Relaxed structures: amorphous Si59Zr24Al17 oxide

A learned potential made each cell by melting and quenching, and DFT then relaxed it at 0 K.

A cell of the glass, with its volume free (Al6O65Si20Zr8), relaxed in r2SCAN+rVV10:
99
Lattice="11.0242 0 0 0 11.0242 0 0 0 11.0242" pbc="T T T"
O 10.352 3.794 0.022
Si 8.829 3.33 0.2
Zr 0.743 5.132 0.263
O 7.466 10.945 0.377
O 7.749 4.501 0.559
O 4.205 2.425 0.69
Si 9.364 7.512 0.74
Zr 5.917 1.638 0.845
Si 6.821 5.813 0.939
Zr 9.483 10.914 0.958
O 10.544 6.433 1.112
O 7.857 7.035 1.133
Al 2.53 2.171 1.208
O 8.793 2.184 1.378
O 9.556 8.936 1.533
O 1.912 3.831 1.58
O 5.375 0.194 1.935
O 2.64 6.135 2.122
O 10.891 0.14 2.274
O 1.182 8.347 2.322
O 6.224 5.435 2.396
O 3.807 8.557 2.487
O 6.523 2.762 2.643
O 2.424 1.36 2.697
Si 2.657 4.646 2.804
Si 2.533 7.634 2.795
O 8.315 0.318 2.917
Al 8.197 2.101 3.073
O 4.135 4.037 3.095
Si 5.747 4.133 3.188
Zr 0.15 9.625 3.426
Zr 4.89 9.944 3.403
O 1.758 4.58 4.126
Si 2.497 0.825 4.204
O 6.859 9.47 4.183
O 9.037 2.89 4.331
Si 8.073 10.54 4.306
O 2.363 7.304 4.38
O 1.573 10.508 4.393
O 4.025 0.312 4.461
O 6.276 4.294 4.689
O 9.44 9.722 4.738
O 7.004 6.916 5.125
O 4.735 8.71 5.087
O 7.496 0.728 5.188
O 2.003 1.942 5.265
O 0.236 8.181 5.478
Si 7.034 5.419 5.595
O 8.604 5.069 5.745
Al 6.515 8.452 5.741
Si 9.201 3.555 5.792
O 4.248 6.245 5.813
Si 1.586 7.334 5.776
Zr 1.655 3.746 5.899
O 10.702 3.52 6.344
Si 4.258 7.811 6.34
Al 9.752 8.55 6.332
O 7.961 9.098 6.643
Al 7.185 1.413 6.714
O 3.545 3.866 6.675
O 1.429 5.993 6.692
O 2.693 8.102 6.82
O 8.064 2.934 6.881
O 6.173 5.02 7.016
Si 4.477 5.123 6.962
O 5.556 8.052 7.241
O 5.569 1.564 7.312
O 9.701 7.215 7.476
O 9.974 9.819 7.751
O 8.021 0.512 7.897
Si 8.313 10.007 7.964
O 3.997 5.868 8.322
O 4.403 10.257 8.357
Si 4.75 0.837 8.47
O 1.135 0.155 8.641
Zr 7.259 3.941 8.674
Zr 2.013 6.862 8.714
O 3.362 1.566 8.859
Si 9.694 6.555 8.923
O 0.84 8.518 8.927
O 8.564 5.373 8.961
Si 0.126 9.945 8.966
O 7.525 9.443 9.242
O 5.475 3.949 9.448
O 0.171 5.925 9.375
O 3.362 8.004 9.627
Si 2.21 0.759 9.713
O 5.802 0.723 9.806
Si 3.975 9.45 9.763
O 8.131 2.623 9.945
Al 4.4 5.289 9.972
O 9.385 7.62 10.134
Si 6.581 10.281 10.246
O 2.575 5.445 10.292
O 10.299 10.426 10.251
O 2.935 10.506 10.46
O 5.346 9.341 10.654
O 1.592 1.698 10.845
O 5.581 6.073 10.992

A cell of the glass, with its volume free (Al6O65Si20Zr8), relaxed in r2SCAN+rVV10:
99
Lattice="11.1184 0 0 0 11.1184 0 0 0 11.1184" pbc="T T T"
O 6.886 3.891 0.047
O 2.396 10.328 0.009
O 7.838 1.364 0.081
Si 0.414 2.517 0.103
O 10.416 6.158 0.156
O 1.926 3.099 0.257
Al 0.909 6.639 0.539
Si 9.656 9.421 0.47
Al 1.114 9.456 0.635
Si 2.75 4.398 0.76
Si 7.453 2.637 1.006
Al 4.654 2.328 1.285
O 10.823 10.435 1.337
O 1.73 5.41 1.444
Zr 5.662 5.727 1.466
O 9.153 8.336 1.476
O 0.035 1.95 1.623
O 4.078 4.006 1.642
O 1.113 8.038 1.685
O 8.731 3.192 1.802
O 3.79 1.016 1.878
O 4.448 7.217 1.867
O 6.233 2.349 1.978
O 7.438 6.149 2.085
Si 0.183 0.522 2.378
O 3.635 9.567 2.631
O 1.644 0.128 2.883
Si 3.291 11.117 2.954
Zr 8.896 7.033 3.072
Si 3.989 8.076 3.16
Si 1.058 7.833 3.361
Zr 9.453 2.627 3.523
O 10.261 0.674 3.605
O 0.087 6.532 3.622
O 5.223 5.487 3.729
O 2.577 7.516 3.805
O 8.503 8.797 3.906
O 10.779 3.883 4.014
O 0.402 9.143 3.965
O 2.57 4.614 4.286
O 5.11 8.02 4.336
O 3.884 0.295 4.431
O 7.717 2.62 4.437
O 6.383 10.385 4.41
Al 0.856 5.046 4.521
O 4.878 3.129 4.58
Si 4.132 4.581 4.584
O 7.876 6.275 4.662
Si 7.7 9.658 4.991
Si 6.342 2.724 5.267
Zr 6.106 6.62 5.306
Si 5.205 11.09 5.312
Zr 10.709 10.359 5.381
O 8.727 10.645 5.73
O 5.947 1.29 5.91
O 4.505 5.286 6.116
O 7.224 8.517 6.14
O 0.626 5.319 6.209
O 0.588 0.667 6.275
O 6.593 3.828 6.423
O 4.792 10.19 6.562
O 10.928 9.063 6.817
Al 5.174 4.162 7.356
Si 0.831 4.803 7.692
Si 7.503 8.447 7.77
O 0.759 3.18 7.856
O 6.503 7.175 8.011
O 4.249 2.927 8.054
Zr 0.701 1.258 8.165
Al 5.22 10.305 8.205
O 2.273 5.294 8.267
O 8.935 8.154 8.345
O 9.765 0.299 8.381
O 6.921 9.822 8.431
Zr 10.427 9.477 8.643
O 10.89 5.438 8.75
O 1.284 10.279 8.726
O 6.048 4.843 8.841
O 5.631 0.766 8.91
O 7.685 2.642 8.898
O 4.206 6.796 8.85
O 2.959 0.944 9.045
Si 4.38 1.828 9.205
O 3.964 9.624 9.154
Si 5.717 6.465 9.259
Zr 7.89 0.654 9.366
Si 2.869 6.142 9.488
Si 7.353 4.041 9.597
O 8.541 5.11 9.623
Si 2.68 10.474 9.553
Si 10.091 5.105 10.11
O 0.368 1.298 10.208
O 1.856 7.12 10.255
O 8.782 10.153 10.481
O 3.491 5.118 10.609
O 4.612 2.345 10.675
O 10.487 3.637 10.708
O 10.947 8.863 10.661
O 6.104 6.615 10.771

A cell of the glass, with its volume free (Al4O64Si20Zr9), relaxed in r2SCAN+rVV10:
97
Lattice="10.7445 0 0 0 10.7445 0 0 0 10.7445" pbc="T T T"
O 9.829 10.105 0.057
Al 0.827 10.41 0.268
O 2.53 4.998 0.357
O 5.419 9.821 0.443
Si 8.458 0.122 0.463
Si 9.983 4.973 0.452
O 8.944 1.573 0.944
O 6.392 4.828 0.859
O 3.705 1.004 1.125
O 0.883 8.819 1.071
O 10.603 6.239 1.323
O 1.059 0.897 1.485
O 9.235 4.113 1.607
Zr 6.2 6.718 1.559
O 7.677 10.038 1.644
Si 2.991 4.886 1.906
O 8.199 7.228 1.94
Si 6.06 9.872 1.898
Si 8.627 2.666 2.076
O 3.419 3.296 2.116
O 4.417 5.598 2.199
O 7.059 2.68 2.407
O 2.865 7.609 2.464
Si 1.56 8.533 2.502
O 5.468 8.47 2.611
Zr 2.451 1.315 2.722
Zr 5.464 3.771 2.688
O 5.699 0.242 3.028
O 1.965 5.197 3.104
Zr 9.718 6.632 3.201
O 2.419 9.842 3.237
O 6.635 5.48 3.325
O 9.384 2.255 3.42
O 0.294 8.063 3.443
Al 3.825 8.559 3.64
O 1.107 2.954 4.06
O 0.501 0.525 4.264
O 10.488 5.18 4.332
O 4.629 3.253 4.421
Si 1.229 4.576 4.399
Si 10.552 1.967 4.459
Si 5.923 10.624 4.609
O 3.1 1.176 4.898
Si 6.765 5.847 4.86
O 4.811 9.479 4.898
O 7.356 9.972 4.979
O 8.292 6.457 5.102
O 2.948 8.073 5.191
O 5.671 1.159 5.51
Si 4.327 2.086 5.506
O 5.793 6.949 5.605
Zr 1.568 10.101 5.623
O 6.526 4.553 5.76
O 1.997 4.808 5.82
O 9.96 2.251 5.928
O 0.438 8.653 6.389
Zr 4.308 8.243 6.588
Si 7.71 9.732 6.561
Si 8.521 6.793 6.749
O 8.54 8.38 6.761
O 8.7 0.155 6.999
O 0.687 0.472 7.014
Al 5.74 5.471 7.013
O 4.199 2.647 7.054
O 4.052 6.027 7.104
O 10.007 6.339 7.144
O 3.021 9.916 7.121
Si 9.992 1.169 7.172
Si 2.514 5.457 7.23
O 6.305 9.446 7.394
Si 0.341 7.532 7.531
O 1.807 6.855 7.581
O 7.322 6.209 7.706
O 6.582 1.93 7.961
Si 5.294 2.784 8.29
O 5.643 4.402 8.391
O 2.271 4.462 8.483
O 9.647 1.838 8.571
O 4.176 8.624 8.776
Si 3.138 9.933 8.764
Al 7.957 1.859 9.018
O 10.739 7.936 9.06
O 4.018 0.466 9.23
Zr 6.222 9.077 9.524
O 1.81 10.06 9.629
O 7.864 3.395 9.83
Zr 7.098 5.11 9.756
O 8.063 8.469 9.831
O 7.5 0.343 9.916
O 4.814 2.662 9.87
Si 1.863 3.997 9.982
O 2.283 2.438 10.141
O 9.003 5.87 10.235
O 0.276 4.141 10.303
Si 3.684 1.604 10.371
O 6.025 7.11 10.361
Zr 9.714 7.912 10.7
